Relaxed structures: Ti on InP(001)

The contact is strained to fit the semiconductor's face, in one or more orientations, and the learned potential PET-MAD chose the terminations. DFT then relaxed each cell, with the semiconductor's middle held.

A periodic cell with two interfaces (In24P30Ti41), relaxed in r2SCAN:
95
Lattice="4.1745 4.1745 0 -8.349 4.1745 0 1.5814 -0.0328 38.3792" pbc="T T T"
P -4.174 2.087 0
P 0 2.087 0
P -4.175 6.262 0
In -2.087 2.087 1.476
In 2.087 2.087 1.476
In -2.087 6.262 1.476
P -6.262 4.175 2.952
P -2.087 4.175 2.952
P 2.087 4.175 2.952
In -4.174 4.175 4.428
In 0 4.175 4.428
In 4.174 4.174 4.428
P -0.043 2.083 5.931
P -0.005 6.247 5.894
P -4.124 6.272 5.889
In 2.115 2.07 7.311
In -2.154 2.039 7.434
In -2.049 6.273 7.414
P 2.07 4.076 8.93
P -6.088 4.226 8.852
P -2.233 4.159 8.859
In 0.156 0.499 10.156
In -0.238 3.847 10.328
In -4.095 5.038 10.49
Ti 2.282 3.019 11.433
P -1.302 5.999 11.838
Ti -3.345 7.139 12.516
Ti -0.277 1.943 12.594
P -2.434 2.94 12.56
Ti 0.67 4.974 12.856
P -6.384 5.146 12.896
Ti -4.672 3.453 13.428
P 2.835 4.103 13.625
Ti -2.062 4.882 13.954
Ti -4.906 6.152 14.665
Ti 0.627 0.583 14.975
Ti -1.801 2.168 14.99
P -0.086 5.792 15.202
Ti 1.064 3.439 15.51
Ti -2.266 6.785 15.902
Ti -3.8 4.2 15.964
Ti -1.294 4.312 17.006
Ti -6.205 5.405 17.179
Ti 3.885 3.273 17.288
Ti -3.382 2.134 17.489
Ti -0.433 1.836 17.76
Ti 1.341 3.949 18.555
Ti -3.76 4.894 18.571
Ti -1.906 7.207 18.604
Ti -2.064 3.049 19.631
Ti 2.863 2.264 19.77
Ti -0.356 5.445 19.917
Ti 0.63 0.423 20.073
Ti -2.984 6.128 20.941
Ti 0.348 2.995 21.07
Ti -5.026 4.007 21.197
Ti 2.27 4.894 21.192
Ti -2.089 3.612 22.166
Ti 2.992 2.38 22.592
Ti -0.006 5.963 22.592
Ti 0.472 0.856 22.835
Ti -2.344 6.891 23.513
Ti 0.914 3.776 23.73
Ti -4.158 4.411 23.945
P -1.457 4.639 24.274
Ti -1.435 2.053 24.659
Ti 3.913 3.449 25.133
Ti 1.673 1.684 25.307
Ti 0.013 6.195 25.454
P -6.121 3.572 25.778
P 1.784 4.284 25.945
Ti -2.816 5.44 26.213
P -2.504 3.031 26.805
Ti -0.34 3.834 26.942
In 0.05 1.183 27.61
In 3.172 2.04 27.85
In -0.65 6.362 28.237
P -0.445 4.018 29.427
P 3.638 3.932 29.567
P -4.711 4.268 29.564
In -2.544 4.136 30.935
In -6.791 4.116 31.045
In 1.556 4.18 30.997
P -2.593 2.08 32.468
P 1.568 2.068 32.472
P -2.58 6.189 32.48
In -0.506 2.054 33.952
In -4.68 6.229 33.952
In -0.506 6.229 33.952
P -4.68 4.142 35.427
P -0.506 4.142 35.427
P 3.669 4.142 35.427
In -6.768 4.142 36.903
In -2.593 4.142 36.903
In 1.581 4.142 36.903

A periodic cell with two interfaces (In40P48Ti71), relaxed in r2SCAN:
159
Lattice="4.1745 8.349 0 -8.349 4.1745 0 -3.5137 -0.5487 38.067" pbc="T T T"
P -4.175 2.087 0
P 0 2.087 0
P -4.175 6.262 0
P 0 6.262 0
P -4.175 10.436 0
In -2.087 2.087 1.476
In -6.262 6.262 1.476
In -2.087 6.262 1.476
In 2.087 6.262 1.476
In -2.087 10.436 1.476
P -6.262 4.175 2.952
P -2.087 4.175 2.952
P -6.262 8.349 2.952
P -2.087 8.349 2.952
P 2.087 8.349 2.952
In -8.349 4.174 4.428
In -4.175 4.175 4.428
In 0 4.175 4.428
In -4.175 8.349 4.428
In 0 8.349 4.428
P -4.218 2.091 5.891
P 0.062 2.102 5.888
P -4.234 6.261 5.917
P -0.035 6.278 5.915
P -4.106 10.41 5.909
In -2.081 2.229 7.255
In 2.115 6.153 7.303
In -2.156 6.247 7.388
In -6.274 6.134 7.518
In -2.062 10.465 7.5
P 2.493 8.407 8.518
P -6.427 8.307 8.842
P -2.31 4.215 8.899
P -2.175 8.302 8.991
P -6.042 4.092 9.076
In 0.248 8.354 9.514
In -0.395 3.772 10.474
Ti -4.144 4.319 10.644
In -0.958 0.794 10.892
In -3.45 9.44 11.05
P -3.754 2.008 11.165
Ti -6.132 8.6 11.161
P -5.609 6.168 11.409
P 0.952 6.544 11.384
In -6.923 3.79 11.787
Ti -1.472 7.608 12.053
Ti -2.212 3.009 12.843
Ti 0.949 8.554 12.784
P -2.564 5.503 12.937
Ti -7.544 6.56 12.912
Ti -4.272 7.438 12.931
Ti -5.36 10.91 12.933
Ti -5.142 2.075 13.167
Ti -0.126 5.402 13.221
Ti -4.835 4.801 13.581
P -6.222 8.608 13.679
P -1.156 0.951 13.871
P -2.532 8.77 13.992
Ti -7.36 4.215 14.973
Ti -0.414 7.798 14.967
Ti -3.246 1.928 15.21
Ti -1.969 4.482 15.333
Ti -5.94 6.663 15.319
Ti -3.185 6.815 15.376
Ti -4.541 9.352 15.374
Ti 2.329 7.702 15.67
Ti 1.086 5.054 15.79
Ti -0.481 2.291 15.859
Ti -1.804 10.124 15.87
Ti -4.742 4.315 16.22
Ti -0.89 6.231 17.289
Ti 0.312 8.806 17.513
Ti -3.87 11.047 17.498
Ti -2.561 3.143 17.723
Ti -5.319 7.816 17.729
Ti -6.834 5.374 17.896
Ti -3.404 5.788 17.999
Ti -2.562 8.521 17.992
Ti 0.174 3.799 18.176
Ti -6.53 10.461 18.162
Ti -9.55 4.853 18.253
Ti -5.335 2.644 18.37
Ti -0.465 7.451 19.719
Ti -4.815 4.64 19.937
Ti -4.587 9.593 20.036
Ti -7.543 3.801 20.12
Ti -6.312 7.065 20.116
Ti -3.319 2.074 20.252
Ti -1.791 4.663 20.301
Ti -3.323 7.221 20.476
Ti -8.959 6.188 20.594
Ti -7.29 9.465 20.742
Ti -1.891 9.598 20.663
Ti -6.065 11.904 20.736
Ti -1.016 6.406 22.124
Ti -6.694 5.443 22.201
Ti -5.221 3.084 22.312
Ti -3.745 5.541 22.416
Ti 0.312 8.895 22.399
Ti -8.322 7.826 22.626
Ti -5.454 8.138 22.689
Ti -4.011 10.716 22.671
Ti -2.59 3.108 23.05
Ti -2.681 8.231 23.067
Ti -9.37 5.039 23.159
Ti -6.74 10.768 23.559
P -6.786 3.93 24.172
P -0.602 7.738 24.386
Ti -1.582 5.469 24.572
P -3.962 6.796 24.581
Ti -5.857 1.742 24.729
P -7.356 8.606 24.754
Ti -4.25 4.175 24.935
Ti -6.411 6.301 24.881
Ti -3.078 1.001 25.1
Ti -0.931 2.794 25.269
Ti -4.942 9.043 25.264
Ti -8.859 3.709 25.584
Ti 0.707 6.443 26.144
Ti -2.277 7.801 26.261
P -3.321 10.09 26.679
Ti -6.296 3.888 26.751
P -7.862 5.668 26.824
In -4.607 6.169 27.297
Ti -7.279 7.96 27.282
In -4.73 1.59 27.518
In -1.578 5.361 27.568
In -1.928 1.258 27.817
In -5.629 10.12 28.021
P -1.42 7.785 28.937
P -5.458 3.71 29.065
P -1.403 3.448 29.201
P -5.63 7.788 29.194
P -9.719 3.698 29.559
In -3.416 7.848 30.586
In -7.458 3.613 30.703
In -3.477 3.668 30.696
In -7.695 7.758 30.736
In 0.535 7.776 30.677
P -3.541 1.546 32.146
P -3.507 5.77 32.132
P -7.664 5.685 32.189
P -7.713 9.874 32.162
P -3.497 9.87 32.153
In -5.601 1.538 33.639
In -9.775 5.713 33.639
In -5.601 5.713 33.639
In -1.427 5.713 33.639
In -5.601 9.887 33.639
P -9.775 3.626 35.115
P -5.601 3.626 35.115
P -1.427 3.626 35.115
P -5.601 7.8 35.115
P -1.427 7.8 35.115
In -7.688 3.626 36.591
In -3.514 3.626 36.591
In -7.688 7.8 36.591
In -3.514 7.8 36.591
In 0.661 7.8 36.591

A periodic cell with two interfaces (In40P47Ti83), relaxed in r2SCAN:
170
Lattice="4.1745 4.1745 0 -12.5235 8.349 0 -1.2837 -0.5834 40.3007" pbc="T T T"
P 0 2.087 0
P -8.349 6.262 0
P -4.175 6.262 0
P 0 6.262 0
P -8.349 10.436 0
In -2.087 2.087 1.476
In -6.262 6.262 1.476
In -2.087 6.262 1.476
In -10.436 10.436 1.476
In -6.262 10.436 1.476
P -6.262 4.175 2.952
P -2.087 4.175 2.952
P 2.087 4.175 2.952
P -10.436 8.349 2.952
P -6.262 8.349 2.952
In -4.175 4.175 4.428
In 0 4.174 4.428
In -12.523 8.349 4.428
In -8.349 8.349 4.428
In -4.174 8.349 4.428
P 0.022 2.076 5.943
P -4.17 6.24 5.881
P -8.358 6.284 5.919
P -0.006 6.258 5.88
P -8.347 10.439 5.914
In -2.084 6.205 7.327
In -2.116 2.091 7.363
In -6.248 6.174 7.359
In -10.393 10.388 7.447
In -6.282 10.54 7.402
P -5.973 8.4 8.716
P 2.046 4.173 8.817
P -6.227 4.055 8.899
P -2.079 4.152 8.954
P -10.382 8.388 9.143
In -7.708 7.67 10.372
In 0.147 3.82 10.49
Ti -2.345 6.145 10.479
In -0.385 0.507 10.572
In -4.106 8.544 10.59
Ti -6.152 10.67 10.663
In -5.203 5.581 10.799
P -8.342 10.182 11.094
Ti -2.657 3.163 11.177
Ti -10.207 9.032 11.853
P -4.854 2.896 12.191
Ti -0.448 2.132 12.761
Ti -1.327 4.863 12.78
Ti -7.509 6.342 12.818
Ti -6.796 8.981 12.959
Ti -2.808 7.795 13.105
Ti -8.361 11.471 13.114
Ti 1.468 4.746 13.159
Ti -4.061 4.983 13.232
P -9.961 6.956 13.254
P 1.803 2.294 13.657
P -2.457 3.035 13.774
P -5.228 7.181 13.768
Ti -9.223 8.781 14.747
Ti -0.603 6.641 14.871
Ti -8.706 5.352 15.024
Ti -0.138 3.709 15.189
Ti 0.539 0.877 15.342
Ti -5.9 5.084 15.317
Ti -7.166 10.596 15.457
Ti -6.741 7.782 15.593
Ti -2.192 1.584 15.674
Ti 2.741 3.134 15.693
Ti -2.902 4.491 15.698
Ti -3.638 7.034 15.679
Ti -0.552 2.196 17.639
Ti -9.624 7.004 17.555
Ti -1.293 5.005 17.726
Ti -7.07 6.104 17.719
Ti -4.959 8.35 17.724
Ti -10.375 9.702 17.657
Ti 1.415 4.218 17.829
Ti -2.013 7.649 17.785
Ti -12.392 7.791 17.806
Ti -7.703 9.142 17.771
Ti -3.439 2.876 17.921
Ti -4.242 5.597 17.898
Ti -0.153 3.771 20.021
Ti -9.327 8.434 20.023
Ti 0.516 0.894 20.086
Ti -2.179 1.675 20.093
Ti 2.584 2.948 20.13
Ti -8.634 5.685 20.072
Ti -6.58 7.685 20.113
Ti -5.719 5.063 20.184
Ti -0.747 6.531 20.211
Ti -7.202 10.47 20.195
Ti -3.564 7.155 20.316
Ti -2.887 4.424 20.367
Ti -0.487 2.284 22.24
Ti -10.446 9.748 22.333
Ti 1.55 4.421 22.386
Ti -9.862 6.876 22.361
Ti -12.52 7.671 22.415
Ti -5.103 8.27 22.384
Ti -7.854 8.846 22.44
Ti -7.134 5.905 22.473
Ti -6.032 3.443 22.581
Ti -1.3 5.117 22.575
Ti -4.218 5.579 22.625
Ti -2.976 2.982 23.043
Ti -0.947 1.005 24.503
Ti -6.65 7.489 24.594
Ti -0.18 3.915 24.655
Ti -3.815 7.648 24.849
Ti 2.129 2.716 24.942
Ti -9.234 5.9 24.861
Ti -10.535 8.544 24.947
Ti -5.563 4.927 25.042
Ti -7.768 10.109 25.056
Ti -4.523 2.29 25.207
Ti -2.802 5.126 25.202
P -2.136 2.831 25.723
P -8.438 7.953 26.267
P -12.699 7.929 26.412
Ti 0.265 2.025 26.828
P -2.166 7.284 26.81
Ti -7.551 5.562 26.927
Ti 1.686 4.731 26.989
Ti -6.072 8.475 27.072
Ti -4.425 6.141 27.294
Ti -10.508 7.071 27.328
Ti -1.26 4.762 27.444
Ti -9.401 9.98 27.422
Ti -3.792 3.335 27.589
P -1.474 2.331 28.584
P -9.191 5.669 28.91
Ti -12.502 8.596 28.926
Ti -3.386 8.011 29.005
In 1.575 2.674 29.377
In -6.263 6.441 29.409
In -7.699 10.009 29.69
In -3.236 5.308 29.868
In 0.249 5.644 29.898
Ti -9.662 7.909 29.882
P -7.526 7.862 31.269
P -11.73 7.992 31.271
P -3.312 7.641 31.388
P -3.421 3.448 31.52
P 0.812 3.716 31.519
In -5.412 7.774 32.837
In -1.308 3.518 32.916
In 2.922 3.647 32.912
In -9.616 7.775 32.914
In -5.489 3.571 32.963
P -1.263 1.492 34.443
P -1.288 5.632 34.41
P -9.638 5.677 34.361
P -5.481 5.706 34.383
P -9.619 9.872 34.369
In -3.371 1.504 35.873
In 0.803 1.504 35.873
In -7.545 5.678 35.873
In -3.371 5.678 35.873
In -7.545 9.853 35.873
P -3.371 3.591 37.349
P 0.803 3.591 37.349
P -11.72 7.766 37.349
P -7.545 7.766 37.349
P -3.371 7.766 37.349
In -5.458 3.591 38.825
In -1.284 3.591 38.825
In 2.891 3.591 38.825
In -9.633 7.766 38.825
In -5.458 7.766 38.825

A periodic cell with two interfaces (In48P57Ti99), relaxed in r2SCAN:
204
Lattice="-8.349 0 0 -4.1745 -12.5235 0 2.7424 1.142 40.2159" pbc="T T T"
P -8.349 -10.436 0
P -4.175 -10.436 0
P -8.349 -6.262 0
P -4.175 -6.262 0
P -8.349 -2.087 0
P -4.175 -2.087 0
In -10.436 -10.436 1.476
In -6.262 -10.436 1.476
In -6.262 -6.262 1.476
In -2.087 -6.262 1.476
In -6.262 -2.087 1.476
In -2.087 -2.087 1.476
P -10.436 -8.349 2.952
P -6.262 -8.349 2.952
P -6.262 -4.175 2.952
P -2.087 -4.175 2.952
P -6.262 0 2.952
P -2.087 0 2.952
In -8.349 -8.349 4.428
In -4.175 -8.349 4.428
In -8.349 -4.174 4.428
In -4.175 -4.174 4.428
In -4.174 0 4.428
In 0 0 4.428
P -8.337 -10.429 5.866
P -4.149 -10.436 5.878
P -8.288 -6.266 5.931
P -4.292 -6.26 5.933
P -8.346 -2.085 5.907
P -4.201 -2.094 5.947
In -2.122 -6.171 7.24
In -10.404 -10.476 7.339
In -6.248 -10.403 7.309
In -2.074 -2.055 7.398
In -6.313 -2.154 7.458
In -6.293 -6.263 7.623
P -10.522 -8.285 8.695
P -6.202 -0.021 8.833
P -1.947 -4.207 8.871
P -2 0.137 8.904
P -6.331 -8.485 9.013
P -6.321 -4.15 9.129
In -4.054 -8.807 10.302
In -4.017 -3.521 10.255
In -8.774 -8.995 10.363
In -4.156 -0.173 10.399
In -3.957 -12.124 10.455
Ti -8.384 -4.43 10.453
Ti -6.456 -10.391 10.768
Ti -1.662 -6.352 11.139
In -1.497 -2.083 11.119
P -4.185 -6.131 11.297
Ti -5.924 -4.488 12.207
P -7.847 -6.091 12.318
Ti -5.718 -7.595 12.593
Ti -10.027 -12.152 12.746
Ti -4.288 -10.414 12.652
Ti -4.268 -2.144 12.797
Ti -2.977 -7.672 12.871
Ti -3.148 -4.625 13.002
Ti -2.908 0.256 12.957
Ti -8.514 -8.392 13.058
Ti -8.522 -3.822 13.23
P -6.637 -2.163 13.188
Ti -0.153 -0.528 13.197
P -6.551 -9.866 13.369
P -10.465 -9.863 13.605
P -1.999 -2.193 13.705
Ti -1.348 -6.082 14.473
Ti -6.919 -6.049 14.647
Ti -8.488 -10.874 14.915
Ti -4.329 -8.812 14.972
Ti -5.69 -3.712 15.06
Ti -5.617 -0.909 15.2
Ti -3.032 -11.4 15.29
Ti -5.635 -11.283 15.283
Ti -4.139 -6.127 15.27
Ti -0.085 -1.687 15.44
Ti -9.88 -8.468 15.532
Ti -7.08 -8.509 15.459
Ti -2.644 -3.761 15.529
Ti -2.983 -0.931 15.527
P -8.337 -4.231 15.661
Ti -1.403 -5.276 17.5
Ti -6.863 -5.163 17.511
Ti -9.8 -10.128 17.578
Ti -6.999 -10.148 17.587
Ti -4.242 -10.017 17.566
Ti -5.545 -7.533 17.587
Ti -5.408 -2.487 17.646
Ti -4.286 0.065 17.622
Ti -2.923 -7.503 17.662
Ti 0.066 -2.756 17.733
Ti -7.055 -0.189 17.726
Ti -1.348 -0.094 17.717
Ti -8.34 -7.634 17.803
Ti -4.129 -4.978 17.83
Ti -2.709 -2.527 17.974
Ti -6.895 -3.555 19.933
Ti -8.431 -10.989 20.017
Ti -5.563 -11.043 20.028
Ti -2.878 -10.978 19.966
Ti -9.79 -8.541 20.031
Ti -4.208 -8.493 20.023
Ti -8.32 -6.006 19.987
Ti -5.556 -6.044 20.014
Ti -1.325 -3.658 20.025
Ti -5.565 -1.012 19.982
Ti -6.933 -8.543 20.078
Ti -2.715 -6.019 20.057
Ti -4.19 -3.484 20.088
Ti -0.107 -1.129 20.07
Ti -2.835 -0.86 20.097
Ti 1.28 -0.033 22.248
Ti -5.582 -2.569 22.319
Ti -2.752 -2.591 22.379
Ti -7.082 -10.198 22.456
Ti -9.783 -10.145 22.454
Ti -2.831 -7.648 22.478
Ti -8.444 -7.529 22.496
Ti -5.51 -7.478 22.503
Ti -6.94 -5.165 22.476
Ti -1.26 -5.058 22.515
Ti -4.12 -4.998 22.5
Ti -4.248 -0.032 22.466
Ti -1.304 0.072 22.488
Ti -4.341 -9.928 22.556
Ti -0.065 -2.421 22.607
Ti -5.927 -0.96 24.486
Ti -6.965 -8.525 24.596
Ti -6.989 -3.481 24.611
Ti -2.726 -0.935 24.592
Ti -2.989 -11.082 24.702
Ti -9.718 -8.668 24.7
Ti -4.271 -3.207 24.728
Ti -2.63 -6.106 24.765
Ti -1.547 -3.595 24.794
Ti -5.78 -10.96 24.873
Ti -5.361 -5.777 24.867
Ti -4.171 -8.39 25.074
Ti -8.599 -11.168 25.245
Ti -8.204 -6.125 25.331
Ti -0.23 -1.123 25.369
P -4.348 -1.226 26.319
P -6.267 -7.211 26.645
P -3.596 -4.604 26.581
P 0.072 -3.697 26.636
P -4.302 -11.454 26.838
P -1.708 -7.403 26.823
Ti -8.132 -8.814 27.162
Ti -6.393 -0.297 27.223
Ti -2.606 -9.695 27.337
Ti -6.139 -4.783 27.288
Ti -2.366 -2.455 27.262
Ti -2.564 0.366 27.336
Ti -5.458 -9.399 27.369
Ti -3.988 -6.844 27.518
P -8.972 -11.032 27.667
Ti -1.457 -5.198 27.696
P -0.477 -0.981 27.893
Ti -1.507 -7.456 29.49
In -3.81 -1.054 29.613
In -7.658 -5.081 29.727
In -3.796 -5.019 29.694
In -7.098 -9.225 29.786
In -3.98 -9.176 29.781
Ti -9.783 -10.875 29.875
In 1.285 -1.044 29.933
P -7.769 -11.369 31.286
P -3.417 -11.337 31.333
P -7.774 -7.181 31.303
P -3.422 -7.136 31.312
P -3.619 -3.022 31.303
P 0.647 -3.047 31.352
In -1.488 -3.001 32.735
In -5.609 -11.401 32.775
In -5.611 -7.206 32.755
In -5.642 -3.074 32.84
In -1.421 -7.189 32.908
In -9.748 -11.37 32.972
P -5.606 -9.302 34.259
P -5.607 -5.157 34.311
P -1.435 -5.062 34.302
P -5.606 -0.977 34.331
P -1.44 -0.945 34.282
P -1.429 -9.27 34.364
In -7.694 -9.294 35.788
In -3.519 -9.294 35.788
In -7.694 -5.12 35.788
In -3.519 -5.12 35.788
In -3.519 -0.945 35.788
In 0.655 -0.945 35.788
P -7.694 -11.382 37.264
P -3.519 -11.382 37.264
P -7.694 -7.207 37.264
P -3.519 -7.207 37.264
P -3.519 -3.033 37.264
P 0.655 -3.033 37.264
In -9.781 -11.382 38.74
In -5.607 -11.382 38.74
In -5.607 -7.207 38.74
In -1.432 -7.207 38.74
In -5.607 -3.033 38.74
In -1.432 -3.033 38.74
